Relaxed structures: P63/mmc NbSe2(0001) on P-6m2 NbN(10-10)

5 cells of NbSe2(0001) on 6 of NbN(10-10), with [1-100] along [1-210]; the film is strained by −0.6% and −1.8% in the plane and +0.6% along its normal. The learned potential PET-MAD placed the film on the substrate, for up to three pairs of terminations. DFT then relaxed up to 6 Å on each side of the interface, with the rest of the substrate held and the rest of the film rigid, and the same atoms of each slab alone.

The interface (30 N, 40 Nb and 20 Se atoms), relaxed in r2SCAN+rVV10:
90
Lattice="0 5.8961 0 -8.6183 -2.9481 0 0 0 38.4" pbc="T T F"
Nb -5.746 -0.002 7.647
Nb -2.873 -0.002 7.647
Nb -5.746 2.946 7.647
Nb -2.873 2.946 7.647
Nb 0 2.946 7.647
Nb 0 5.895 7.647
N -7.184 -1.477 8.489
N -7.184 1.471 8.489
N -4.311 1.471 8.489
N -1.439 1.471 8.489
N -4.311 4.419 8.489
N -1.439 4.419 8.489
Nb -5.747 -1.475 10.174
Nb -5.747 1.473 10.174
Nb -2.874 1.473 10.174
Nb -0.001 1.473 10.174
Nb -2.874 4.421 10.174
Nb -0.001 4.421 10.174
N -7.185 -0.001 11.034
N -4.312 -0.001 11.034
N -1.439 -0.001 11.034
N -7.185 2.947 11.034
N -4.312 2.947 11.034
N -1.439 2.947 11.034
Nb -5.745 0 12.738
Nb -2.873 0 12.738
Nb 0 0 12.738
Nb -5.745 2.948 12.738
Nb -2.873 2.948 12.738
Nb 0 2.948 12.738
N -7.182 -1.474 13.589
N -4.309 -1.474 13.589
N -7.182 1.474 13.589
N -4.309 1.474 13.589
N -1.436 1.474 13.589
N -1.436 4.422 13.589
Nb -5.745 -1.476 15.3
Nb -5.746 1.475 15.3
Nb -2.872 1.471 15.3
Nb 0 1.47 15.299
Nb -2.873 4.424 15.3
Nb 0 4.425 15.3
N -7.184 0 16.132
N -4.313 0 16.14
N -1.438 0.001 16.145
N -7.179 2.948 16.145
N -4.305 2.948 16.137
N -1.435 2.948 16.13
Nb -8.617 0.005 17.89
Nb -5.742 0.004 17.907
Nb -2.871 0.003 17.929
Nb 0 0.003 17.939
Nb -5.748 2.951 17.922
Nb -2.876 2.953 17.899
N -7.181 -1.471 18.473
N -7.183 1.471 18.472
N -4.31 1.475 18.474
N -1.437 1.478 18.472
N -4.307 4.421 18.473
N -1.435 4.42 18.471
Se -8.521 -2.915 21.214
Se -6.748 0.022 21.216
Se -3.302 0.028 21.216
Se -5.113 2.972 21.219
Se -1.64 2.973 21.214
Nb -8.506 -0.878 22.868
Nb -5.025 -0.936 22.889
Nb -6.821 1.974 22.898
Nb -3.365 2.032 22.878
Nb -1.594 4.916 22.899
Se -8.515 -2.884 24.548
Se -6.779 0.027 24.573
Se -3.327 0.051 24.556
Se -5.082 2.987 24.562
Se -1.624 2.973 24.577
Se -6.809 -1.948 27.574
Se -8.533 1 27.574
Se -5.085 1 27.574
Se -1.638 1 27.574
Se -3.362 3.948 27.574
Nb -8.532 -0.974 29.237
Nb -5.085 -0.974 29.237
Nb -6.809 1.974 29.237
Nb -3.361 1.974 29.237
Nb -1.638 4.922 29.237
Se -6.811 -1.952 30.92
Se -8.535 0.996 30.92
Se -5.088 0.996 30.92
Se -1.641 0.996 30.92
Se -3.364 3.944 30.92

The strained slab of P63/mmc NbSe2(0001) alone (10 Nb and 20 Se atoms), relaxed in r2SCAN+rVV10:
30
Lattice="0 5.8961 0 -8.6183 -2.9481 0 0 0 23.04" pbc="T T F"
Se -8.518 -2.913 6.704
Se -6.794 0.035 6.704
Se -3.347 0.035 6.704
Se -5.071 2.983 6.704
Se -1.623 2.983 6.704
Nb -8.518 -0.943 8.39
Nb -5.07 -0.943 8.39
Nb -6.794 2.005 8.39
Nb -3.346 2.005 8.39
Nb -1.623 4.953 8.39
Se -6.794 0.033 10.053
Se -3.347 0.033 10.053
Se -8.518 2.981 10.053
Se -5.07 2.981 10.053
Se -1.623 2.981 10.053
Se -6.808 -1.932 12.989
Se -8.532 1.016 12.989
Se -5.085 1.016 12.989
Se -1.637 1.016 12.989
Se -3.361 3.964 12.989
Nb -8.531 -0.958 14.652
Nb -5.084 -0.958 14.652
Nb -6.808 1.99 14.652
Nb -3.361 1.99 14.652
Nb -1.637 4.938 14.652
Se -6.811 -1.936 16.335
Se -8.534 1.012 16.335
Se -5.087 1.012 16.335
Se -1.64 1.012 16.335
Se -3.363 3.96 16.335
